Relaxed surfaces of WMg15Hf16N32 (Pmm2)

Miller indices refer to the conventional cell with roughly a = 8.8 Å, b = 8.8 Å, c = 9.1 Å. A slab's termination, or an adsorbate's site, needn't be the most stable one. Unless it was free, the lattice is the bulk crystal's, which may come from another functional.

A (111) slab (32 Hf, 30 Mg, 64 N and 2 W atoms), relaxed in r2SCAN with the first 48 atoms held:
128
Lattice="12.5204 0 0 -6.2537 11.0055 0 0 0 25.3016" pbc="T T F"
Mg 4.661 2.905 11.33
Hf -0.006 0.16 11.369
Mg 3.121 0.157 11.37
Hf 6.254 0.19 11.39
Mg 9.387 0.159 11.367
Mg -1.575 2.92 11.378
Hf 1.56 2.913 11.38
Hf 7.797 2.918 11.403
Hf 6.265 5.639 11.408
Mg -3.131 5.672 11.374
Hf -0.006 5.65 11.393
Mg 3.125 5.654 11.362
Hf -4.7 8.409 11.376
Mg -1.581 8.43 11.398
Hf 1.564 8.418 11.373
Mg 4.696 8.406 11.366
N -0.006 1.957 12.612
N 6.254 1.993 12.637
N 1.558 4.712 12.607
N 7.861 4.776 12.61
N -0.001 7.465 12.607
N 6.258 7.455 12.621
N -4.696 10.212 12.613
N 1.561 10.217 12.613
N 3.132 2.089 12.698
N 9.375 2.084 12.705
N -1.561 4.845 12.699
N 4.686 4.804 12.673
N -3.133 7.597 12.707
N 3.127 7.575 12.692
N -1.57 10.321 12.693
N 4.693 10.341 12.706
Mg 1.562 1.142 13.949
Hf 10.947 1.141 13.942
Hf 4.71 1.164 13.939
W 6.254 3.807 13.892
Mg -0.006 3.887 13.947
Hf 9.338 3.888 13.939
Hf -1.578 6.631 13.946
Mg 1.562 6.625 13.941
Hf 4.694 6.631 13.947
Mg 7.834 6.658 13.943
Hf -3.113 9.413 13.939
Mg -0.005 9.382 13.945
Hf 3.131 9.379 13.945
Mg 6.262 9.391 13.945
Mg 7.846 1.092 13.952
Hf 3.169 3.88 13.951
N 3.016 0.063 7.791
N 9.422 0.083 7.783
N -1.455 2.823 7.803
N 4.799 2.819 7.825
N 3.046 5.508 7.762
N 9.287 5.569 7.81
N -1.462 8.287 7.812
N 1.426 8.326 7.758
N 4.82 8.309 7.776
Hf 3.206 7.349 8.503
Hf 3.308 1.842 8.696
Hf 9.599 1.786 8.742
Hf -1.712 4.557 8.711
W 0.075 7.764 8.742
Hf 4.484 4.596 8.764
Hf -3.01 7.242 8.8
Hf 4.538 10.026 8.763
Hf -1.834 10.102 8.775
Mg 1.7 10.209 8.802
Mg 1.558 4.894 8.93
Mg -0.077 2.093 9.016
Mg 6.206 2.078 8.993
Mg 7.907 4.795 9.02
Mg 6.13 7.538 9.024
Mg -4.66 10.349 8.992
N 4.687 0.923 10.047
N 10.977 0.975 10.101
N 7.748 1.117 10.051
N 1.487 1.154 10.093
N 3.095 3.703 10.063
N 9.397 3.739 10.095
N 0.054 3.911 10.12
N 6.339 3.88 10.125
N 4.701 6.436 10.08
N -1.58 6.527 10.086
N 1.449 6.661 10.13
N 7.774 6.663 10.09
N -3.159 9.245 10.08
N 3.137 9.237 10.112
N 0.007 9.319 10.084
N 6.339 9.399 10.112
N 9.467 0.137 15.249
N 3.149 0.152 15.243
N -0.001 0.313 15.247
N 6.248 0.324 15.237
N 7.804 3.049 15.235
N -3.061 5.642 15.246
N 6.271 5.791 15.202
N -1.608 2.877 15.268
N 4.59 2.9 15.277
N 1.548 3.038 15.293
N 3.187 5.637 15.252
N -0.009 5.82 15.273
N -1.648 8.399 15.251
N 4.631 8.382 15.265
N -4.711 8.637 15.293
N 1.574 8.588 15.252
Mg 9.283 1.967 16.332
Mg -1.494 4.732 16.347
Mg 4.761 4.708 16.341
Mg -3.205 7.477 16.337
Mg 3.04 7.467 16.324
Mg 4.767 10.221 16.335
Mg 3.095 1.946 16.398
Mg -1.502 10.266 16.362
Hf 0.106 2.316 16.494
Hf -4.884 10.478 16.493
Hf 6.397 2.28 16.614
Hf 1.395 5.026 16.605
Hf 7.634 5.011 16.591
Hf 0.185 7.782 16.592
Hf 6.434 7.771 16.622
Hf 1.36 10.535 16.594
N 7.886 1.257 17.54
N -0.074 3.946 17.546
N 1.644 6.75 17.543
N 7.898 6.757 17.526
N -0.086 9.503 17.536
N 6.236 9.542 17.538
N 6.183 4.028 17.551

A (111) slab (32 Hf, 30 Mg, 64 N and 2 W atoms, net moment 21.5 μB), relaxed in r2SCAN with the first 64 atoms held:
128
Lattice="12.5204 0 0 -6.2537 11.0055 0 0 0 24.102" pbc="T T F"
Hf 3.085 0.005 10.109
Mg 6.26 0.003 10.117
Hf -1.56 2.747 10.117
Hf 4.689 2.748 10.116
Mg 7.828 2.742 10.111
Mg 1.581 2.774 10.113
Hf -3.123 5.495 10.115
Mg 0.009 5.507 10.115
Hf 3.154 5.53 10.109
Mg 6.262 5.498 10.115
Mg -4.661 8.214 10.122
Hf -1.56 8.263 10.112
Mg 1.575 8.264 10.119
Hf 4.723 8.286 10.109
W 6.267 10.929 10.062
Hf 3.182 11.001 10.121
N 3.121 1.797 11.356
N 9.4 1.796 11.358
N 0 1.875 11.412
N 6.26 1.929 11.449
N -1.56 4.543 11.358
N 4.697 4.549 11.356
N 7.83 4.679 11.448
N -3.123 7.292 11.357
N 3.124 7.311 11.376
N 6.267 7.433 11.439
N -1.558 10.046 11.362
N -4.686 10.14 11.425
N 4.66 10.072 11.421
N 1.558 4.676 11.456
N 0.002 7.427 11.454
N 1.561 10.179 11.454
Hf 1.56 0.971 12.685
Mg 4.692 0.964 12.682
Hf 7.832 0.971 12.685
Mg 10.94 0.977 12.711
Hf 0 3.721 12.688
Mg 3.133 3.728 12.687
Hf 6.26 3.721 12.688
Mg 9.388 3.722 12.696
Mg -1.577 6.469 12.67
Hf 1.58 6.478 12.676
Mg 4.699 6.485 12.691
Hf 7.819 6.478 12.692
Mg -3.125 9.214 12.683
Hf 0.006 9.241 12.668
Mg 3.131 9.231 12.696
Hf 6.256 9.251 12.652
N -0.005 0.021 13.924
N 6.255 0.012 13.938
N 1.56 2.766 13.926
N 7.823 2.767 13.933
N 6.26 5.518 13.931
N -4.687 8.267 13.933
N 3.127 0.13 14.01
N 9.387 0.152 14.026
N -1.558 2.905 14.016
N 4.691 2.898 14.022
N 0 5.576 13.972
N 3.123 5.649 14.024
N -3.123 5.651 14.021
N 1.55 8.293 13.967
N -1.546 8.359 14.015
N 4.691 8.397 14.031
Mg 3.085 1.777 7.431
Mg 4.722 4.591 7.416
Mg 3.116 7.315 7.429
Mg -1.574 10.066 7.432
Mg 9.366 1.827 7.467
Mg -1.531 4.521 7.458
Mg -3.163 7.376 7.49
Mg 4.736 10.067 7.459
Hf 6.268 1.659 7.599
Hf 1.542 4.367 7.601
Hf 7.773 4.442 7.593
Hf 0.031 7.147 7.587
Hf 6.27 7.219 7.636
Hf 1.533 9.919 7.606
Hf 0.018 1.606 7.661
Hf -4.769 9.977 7.654
N 7.774 0.775 8.702
N 6.29 3.542 8.695
N 0.029 3.557 8.744
N 1.547 6.286 8.689
N 7.816 6.301 8.719
N 0.031 9.026 8.698
N 1.607 0.883 8.814
N 10.875 0.949 8.779
N 4.727 0.984 8.771
N 3.137 3.74 8.763
N 9.371 3.732 8.758
N -1.549 6.471 8.755
N 4.692 6.475 8.789
N 6.29 9.05 8.839
N -3.125 9.217 8.798
N 3.116 9.219 8.759
Mg 6.287 1.812 15.248
Mg -4.692 10.07 15.242
Mg 0.048 1.815 15.293
Mg 7.765 4.559 15.316
Hf 4.614 4.743 15.327
Mg 6.273 7.345 15.263
Hf 4.636 10.291 15.347
Hf 3.159 2.025 15.361
Hf 9.481 2.071 15.427
Hf -1.627 4.807 15.355
Mg 1.511 4.78 15.444
Hf -3.109 7.538 15.411
Mg 1.496 10.151 15.378
W 0.01 7.519 15.543
Hf 3.086 7.486 15.453
Hf -1.608 10.214 15.453
N 1.681 0.805 16.348
N 4.7 1.055 16.317
N -0.088 3.581 16.327
N 3.088 3.809 16.296
N 9.383 3.846 16.329
N 7.856 6.341 16.312
N 4.718 6.523 16.312
N -1.473 6.624 16.288
N 1.437 6.653 16.307
N -0.034 9.143 16.305
N 6.192 9.109 16.337
N 3.14 9.315 16.338
N 7.9 0.962 16.356
N 10.975 1.02 16.354
N 6.12 3.561 16.361
N -3.163 9.272 16.356
